Relaxed crystal structures

MoCrC (Pna21), relaxed in r2SCAN:
{"group": "Pna2_1", "cell": {"a": 5.09, "b": 5.825, "c": 4.614}, "sites": [["Mo", "4a", 0.0738, 0.8671, 0.2455], ["Cr", "4a", 0.9168, 0.635, 0.7631], ["C", "4a", 0.2653, 0.1211, 0.0127]]}

Mo5Re2C5 (P-6m2), relaxed in r2SCAN:
{"group": "P-6m2", "cell": {"a": 2.883, "c": 18.542}, "sites": [["Mo", "1a", 0, 0, 0], ["Mo", "2g", 0, 0, 0.1527], ["Mo", "2g", 0, 0, 0.3046], ["Re", "2h", "1/3", "2/3", 0.4252], ["C", "2h", "1/3", "2/3", 0.0765], ["C", "2h", "1/3", "2/3", 0.2295], ["C", "1b", 0, 0, 0.5]]}

Mo3Ru2B2C2 (R3m), relaxed in r2SCAN:
{"group": "R3m", "cell": {"a": 2.879, "c": 41.185}, "sites": [["Ru", "3a", 0, 0, 0], ["Mo", "3a", 0, 0, 0.0709], ["Mo", "3a", 0, 0, 0.1396], ["Mo", "3a", 0, 0, 0.2082], ["Ru", "3a", 0, 0, 0.2788], ["B", "3a", 0, 0, 0.6983], ["C", "3a", 0, 0, 0.7715], ["C", "3a", 0, 0, 0.8409], ["B", "3a", 0, 0, 0.9144]]}

Mo3Re2C4 (R3m), relaxed in r2SCAN:
{"group": "R3m", "cell": {"a": 2.879, "c": 40.495}, "sites": [["Re", "3a", 0, 0, 0], ["Mo", "3a", 0, 0, 0.0693], ["Mo", "3a", 0, 0, 0.1393], ["Mo", "3a", 0, 0, 0.2093], ["Re", "3a", 0, 0, 0.2786], ["C", "3a", 0, 0, 0.7002], ["C", "3a", 0, 0, 0.7709], ["C", "3a", 0, 0, 0.8414], ["C", "3a", 0, 0, 0.9127]]}

MoFeBe (Cmcm), relaxed in r2SCAN:
{"group": "Cmcm", "cell": {"a": 4.602, "b": 7.946, "c": 7.548}, "sites": [["Mo", "8f", 0, 0.3294, 0.0621], ["Fe", "8g", 0.2514, 0.0823, 0.25], ["Be", "4a", 0, 0, 0], ["Be", "4c", 0, 0.8315, 0.25]]}
